Relaxed surfaces of TlNa3Br4 (Pm-3m)

Miller indices refer to the conventional cell with roughly a = 6.1 Å. A slab's termination, or an adsorbate's site, needn't be the most stable one. Unless it was free, the lattice is the bulk crystal's, which may come from another functional.

A (100) slab (12 Br, 9 Na and 3 Tl atoms), relaxed in r2SCAN+rVV10 with the first 8 atoms held:
24
Lattice="6.1815 0 0 0 6.1815 0 0 0 30.2737" pbc="T T F"
Tl 0 0 13.591
Br 3.091 0 13.591
Br 0 3.091 13.591
Na 3.091 3.091 13.591
Br 0 0 16.682
Na 3.091 0 16.682
Na 0 3.091 16.682
Br 3.091 3.091 16.682
Tl 0 0 7.09
Br 3.091 0 7.705
Br 0 3.091 7.705
Na 3.091 3.091 7.864
Br 0 0 10.318
Na 3.091 0 10.589
Na 0 3.091 10.589
Br 3.091 3.091 10.721
Br 3.091 0 19.64
Br 0 3.091 19.64
Na 3.091 3.091 19.628
Tl 0 0 19.886
Br 3.091 3.091 22.539
Na 3.091 0 22.612
Na 0 3.091 22.612
Br 0 0 23.138

A (100) slab (16 Br, 12 Na and 4 Tl atoms), relaxed in r2SCAN+rVV10 with the first 8 atoms held:
32
Lattice="6.1815 0 0 0 6.1815 0 0 0 36.4552" pbc="T T F"
Br 0 0 16.682
Na 3.091 0 16.682
Na 0 3.091 16.682
Br 3.091 3.091 16.682
Tl 0 0 19.773
Br 3.091 0 19.773
Br 0 3.091 19.773
Na 3.091 3.091 19.773
Tl 0 0 7.093
Br 3.091 0 7.768
Br 0 3.091 7.768
Na 3.091 3.091 7.957
Br 0 0 10.298
Na 3.091 0 10.66
Na 0 3.091 10.66
Br 3.091 3.091 10.829
Tl 0 0 13.5
Br 3.091 0 13.703
Br 0 3.091 13.703
Na 3.091 3.091 13.749
Na 3.091 0 22.796
Na 0 3.091 22.796
Br 3.091 3.091 22.756
Br 0 0 22.939
Na 3.091 3.091 25.745
Br 3.091 0 25.768
Br 0 3.091 25.768
Tl 0 0 26.109
Br 3.091 3.091 28.663
Na 3.091 0 28.768
Na 0 3.091 28.768
Br 0 0 29.356
